Relaxed surfaces of V10Cu7Mg (C2/m)

Miller indices refer to the conventional cell with roughly a = 8.6 Å, b = 8.6 Å, c = 13.1 Å, beta = 99.5°. A slab's termination, or an adsorbate's site, needn't be the most stable one. Unless it was free, the lattice is the bulk crystal's, which may come from another functional.

A (001) slab with O added as an adsorbate (14 Cu, 2 Mg, 1 O and 20 V atoms, net moment 0.2 μB), relaxed in r2SCAN with the first 24 atoms held:
37
Lattice="6.0467 0 0 -0.0131 6.0467 0 0 0 26.0752" pbc="T T F"
Mg 4.568 1.475 5.807
Cu 1.425 1.671 6.214
Cu 1.637 4.4 6.207
Cu 4.366 4.618 6.214
Cu 0.06 5.974 7.326
Cu 2.92 0.11 7.375
Cu 3.107 2.934 7.426
Cu 5.93 3.127 7.375
V 1.454 1.544 8.878
V 4.554 1.489 8.91
V 1.506 4.531 8.875
V 4.492 4.59 8.878
V 3.004 0.015 10.3
V 6.039 0.008 10.305
V 3.002 3.038 10.297
V 6.025 3.043 10.3
V 1.495 1.526 11.788
V 4.518 1.526 11.788
V 1.488 4.549 11.788
V 4.511 4.549 11.788
V 3.011 0.008 13.275
V 6.033 0.013 13.278
V 2.997 3.044 13.27
V 6.032 3.036 13.275
V 4.565 1.511 14.647
V 1.434 1.557 14.686
V 1.508 4.557 14.695
V 4.506 4.615 14.705
Cu 3.078 2.886 16.106
Cu 2.952 0.162 16.158
Cu 5.965 3.196 16.165
Cu 0.03 5.967 16.323
Cu 1.728 4.395 17.341
Cu 4.286 4.551 17.329
Cu 1.473 1.714 17.447
Mg 4.4 1.638 17.882
O 0.014 0.77 18.115

A (001) slab with O added as an adsorbate (14 Cu, 2 Mg, 1 O and 20 V atoms, net moment 0.2 μB), relaxed in r2SCAN with the first 24 atoms held:
37
Lattice="6.0467 0 0 -0.0131 6.0467 0 0 0 26.0752" pbc="T T F"
Mg 4.568 1.475 5.807
Cu 1.425 1.671 6.214
Cu 1.637 4.4 6.207
Cu 4.366 4.618 6.214
Cu 0.06 5.974 7.326
Cu 2.92 0.11 7.375
Cu 3.107 2.934 7.426
Cu 5.93 3.127 7.375
V 1.454 1.544 8.878
V 4.554 1.489 8.91
V 1.506 4.531 8.875
V 4.492 4.59 8.878
V 3.004 0.015 10.3
V 6.039 0.008 10.305
V 3.002 3.038 10.297
V 6.025 3.043 10.3
V 1.495 1.526 11.788
V 4.518 1.526 11.788
V 1.488 4.549 11.788
V 4.511 4.549 11.788
V 3.011 0.008 13.275
V 6.033 0.013 13.278
V 2.997 3.044 13.27
V 6.032 3.036 13.275
V 1.446 1.507 14.698
V 4.57 1.474 14.666
V 1.464 4.573 14.69
V 4.529 4.597 14.698
Cu 3.062 2.978 16
Cu 2.956 0.058 16.165
Cu 5.982 3.091 16.165
Cu 0.037 5.997 16.356
Cu 1.494 1.668 17.417
Cu 1.626 4.411 17.426
Cu 4.368 4.549 17.417
Mg 4.449 1.594 17.817
O 3.055 2.985 18.07

A (001) slab (14 Cu, 2 Mg and 20 V atoms, net moment 0.1 μB), relaxed in r2SCAN with the first 24 atoms held:
36
Lattice="6.0467 0 0 -0.0131 6.0467 0 0 0 26.0752" pbc="T T F"
Mg 4.568 1.475 5.807
Cu 1.425 1.671 6.214
Cu 1.637 4.4 6.207
Cu 4.366 4.618 6.214
Cu 0.06 5.974 7.326
Cu 2.92 0.11 7.375
Cu 3.107 2.934 7.426
Cu 5.93 3.127 7.375
V 1.454 1.544 8.878
V 4.554 1.489 8.91
V 1.506 4.531 8.875
V 4.492 4.59 8.878
V 3.004 0.015 10.3
V 6.039 0.008 10.305
V 3.002 3.038 10.297
V 6.025 3.043 10.3
V 1.495 1.526 11.788
V 4.518 1.526 11.788
V 1.488 4.549 11.788
V 4.511 4.549 11.788
V 3.011 0.008 13.275
V 6.033 0.013 13.278
V 2.997 3.044 13.27
V 6.032 3.036 13.275
V 1.457 1.541 14.695
V 4.55 1.497 14.661
V 1.504 4.535 14.697
V 4.492 4.583 14.696
Cu 2.932 0.11 16.198
Cu 3.097 2.931 16.15
Cu 5.938 3.125 16.201
Cu 0.046 5.974 16.247
Cu 1.423 1.657 17.362
Cu 1.638 4.411 17.367
Cu 4.363 4.608 17.363
Mg 4.564 1.487 17.773
